Relaxed surfaces of Pt3Te2 (R32)

Miller indices refer to the conventional cell with roughly a = 6.7 Å, c = 8.1 Å. A slab's termination, or an adsorbate's site, needn't be the most stable one. Unless it was free, the lattice is the bulk crystal's, which may come from another functional.

A (10-11) slab (6 Pt and 4 Te atoms), relaxed in RPBE:
10
Lattice="4.8163 0 0 -0.0908 4.8154 0 0 0 21.6322" pbc="T T F"
Te 3.486 3.624 7.056
Pt 4.628 1.261 7.477
Pt 1.107 3.599 8.401
Te 1.27 1.178 9.696
Pt 3.496 4.595 9.666
Te 3.3 3.246 11.937
Pt 4.742 0.956 11.966
Pt 0.876 3.363 13.231
Pt 3.189 4.702 14.155
Te 0.896 0.985 14.576

A (10-11) slab with H added as an adsorbate (1 H, 12 Pt and 8 Te atoms), relaxed in RPBE with the first 10 atoms held:
21
Lattice="4.7255 4.8154 0 -4.907 4.8154 0 0 0 21.6322" pbc="T T F"
Te -1.331 3.624 5.806
Te 3.486 3.624 5.806
Pt -0.188 1.261 6.227
Pt -0.279 6.076 6.227
Pt 1.107 3.599 7.151
Pt 1.016 8.414 7.151
Pt -1.32 4.595 8.416
Pt 3.496 4.595 8.416
Te -3.637 5.993 8.446
Te 1.18 5.993 8.446
Te -1.491 3.226 10.682
Pt -0.192 5.798 10.705
Te -1.603 8.124 10.71
Pt -0.082 0.911 10.777
Pt 0.905 3.404 11.968
Pt 0.825 8.131 12.01
Pt -1.581 4.646 12.928
Pt 3.294 4.625 13.133
Te 0.968 0.986 13.303
Te 0.825 5.777 13.331
H 3.089 4.274 14.665

A (10-11) slab with H added as an adsorbate (1 H, 12 Pt and 8 Te atoms), relaxed in RPBE with the first 10 atoms held:
21
Lattice="4.7255 4.8154 0 -4.907 4.8154 0 0 0 21.6322" pbc="T T F"
Te -1.331 3.624 5.806
Te 3.486 3.624 5.806
Pt -0.188 1.261 6.227
Pt -0.279 6.076 6.227
Pt 1.107 3.599 7.151
Pt 1.016 8.414 7.151
Pt -1.32 4.595 8.416
Pt 3.496 4.595 8.416
Te -3.637 5.993 8.446
Te 1.18 5.993 8.446
Te -1.578 8.055 10.642
Pt -0.06 0.906 10.741
Te -1.514 3.217 10.688
Pt -0.173 5.769 10.724
Pt 0.905 3.358 11.922
Pt 0.821 8.071 12.165
Pt -1.584 4.662 12.926
Pt 3.258 4.577 13.005
Te 0.977 1.026 13.303
Te 0.865 5.672 13.401
H -0.499 8.156 13.367

A (10-11) slab with O2H added as an adsorbate (1 H, 2 O, 12 Pt and 8 Te atoms), relaxed in RPBE with the first 10 atoms held:
23
Lattice="4.7255 4.8154 0 -4.907 4.8154 0 0 0 21.6322" pbc="T T F"
Te -1.331 3.624 5.806
Te 3.486 3.624 5.806
Pt -0.188 1.261 6.227
Pt -0.279 6.076 6.227
Pt 1.107 3.599 7.151
Pt 1.016 8.414 7.151
Pt -1.32 4.595 8.416
Pt 3.496 4.595 8.416
Te -3.637 5.993 8.446
Te 1.18 5.993 8.446
Te -1.469 3.203 10.675
Pt -0.167 5.802 10.693
Te -1.588 8.125 10.711
Pt -0.07 0.884 10.79
Pt 0.906 3.397 11.964
Pt 0.891 8.127 11.989
Pt -1.56 4.694 12.894
Pt 3.367 4.485 13.091
Te -3.889 5.821 13.299
Te 0.827 5.775 13.304
O 2.947 4.102 15.05
O -0.802 8.408 15.788
H -1.168 7.569 16.132
